Relaxed crystal structures

LiSiBO4 (I-4), relaxed in r2SCANh:
{"group": "I-4", "cell": {"a": 4.382, "c": 6.817}, "sites": [["Li", "2a", 0, 0, 0], ["Si", "2b", 0, 0, 0.5], ["B", "2c", 0, 0.5, 0.25], ["O", "8g", 0.1547, 0.2718, 0.3719]]}
